Relaxed crystal structures

Ge2AsP (R3m), relaxed in HSE06:
{"group": "R3m", "cell": {"a": 3.694, "c": 25.735}, "sites": [["Ge", "3a", 0, 0, 0], ["Ge", "3a", 0, 0, 0.0957], ["P", "3a", 0, 0, 0.6269], ["As", "3a", 0, 0, 0.807]]}

AsP3 (R3), relaxed in HSE06:
{"group": "R3", "cell": {"a": 7.872, "c": 4.554}, "sites": [["As", "3a", 0, 0, 0.069], ["P", "9b", 0.2019, 0.8996, 0.3076]]}

AsP7 (R3), relaxed in HSE06:
{"group": "R3", "cell": {"a": 7.725, "c": 9.18}, "sites": [["As", "3a", 0, 0, 0.034], ["P", "3a", 0, 0, 0.5476], ["P", "9b", 0.7947, 0.1013, 0.1532], ["P", "9b", 0.805, 0.1017, 0.6507]]}

CdP2 (I4122), relaxed in HSE06:
{"group": "I4_122", "cell": {"a": 7.765, "c": 4.468}, "sites": [["Cd", "4b", 0, 0, 0.5], ["P", "8f", 0.0775, 0.25, 0.125]]}

AsP7 (R3), relaxed in HSE06:
{"group": "R3", "cell": {"a": 7.972, "c": 9.08}, "sites": [["As", "3a", 0, 0, 0.223], ["P", "3a", 0, 0, 0.7997], ["P", "9b", 0.2022, 0.9089, 0.0998], ["P", "9b", 0.2867, 0.098, 0.9029]]}

AsP7 (P1), relaxed in HSE06:
{"group": "P1", "cell": {"a": 5.479, "b": 5.471, "c": 5.435, "alpha": 80.74, "beta": 96.87, "gamma": 97.94}, "sites": [["As", "1a", 0.223, 0.223, 0.223], ["P", "1a", 0.7466, 0.8308, 0.8338], ["P", "1a", 0.2682, 0.7996, 0.2177], ["P", "1a", 0.1673, 0.3732, 0.7937], ["P", "1a", 0.8017, 0.2144, 0.2769], ["P", "1a", 0.1401, 0.7757, 0.8197], ["P", "1a", 0.7729, 0.2314, 0.684], ["P", "1a", 0.6869, 0.8172, 0.2355]]}

AsP7 (P1), relaxed in HSE06:
{"group": "P1", "cell": {"a": 4.703, "b": 4.705, "c": 9.418, "alpha": 110.06, "beta": 110.02, "gamma": 109.82}, "sites": [["As", "1a", 0.069, 0.069, 0.0345], ["P", "1a", 0.5105, 0.0002, 0.2082], ["P", "1a", 0.4221, 0.5113, 0.0035], ["P", "1a", -0.0017, 0.4142, 0.2548], ["P", "1a", 0.1244, 0.1227, 0.5511], ["P", "1a", 0.5279, 0.0307, 0.7018], ["P", "1a", 0.4191, 0.5225, 0.5017], ["P", "1a", 0.0339, 0.4257, 0.7534]]}

AsP7 (Pm), relaxed in HSE06:
{"group": "Pm", "cell": {"a": 11.224, "b": 3.334, "c": 4.562, "beta": 90.36}, "sites": [["As", "1a", 0.105, 0, 0.072], ["P", "1a", 0.9063, 0, 0.8914], ["P", "1a", 0.4099, 0, 0.5087], ["P", "1a", 0.5954, 0, 0.3328], ["P", "1b", 0.5953, 0.5, 0.0115], ["P", "1b", 0.4098, 0.5, 0.83], ["P", "1b", 0.9069, 0.5, 0.5699], ["P", "1b", 0.0948, 0.5, 0.4219]]}

AsP7 (P3m1), relaxed in HSE06:
{"group": "P3m1", "cell": {"a": 6.592, "c": 5.67}, "sites": [["As", "1a", 0, 0, 0.238], ["P", "3d", 0.4992, 0.5008, 0.2109], ["P", "3d", 0.1683, 0.8317, -0.001], ["P", "1c", "2/3", "1/3", -0.0012]]}
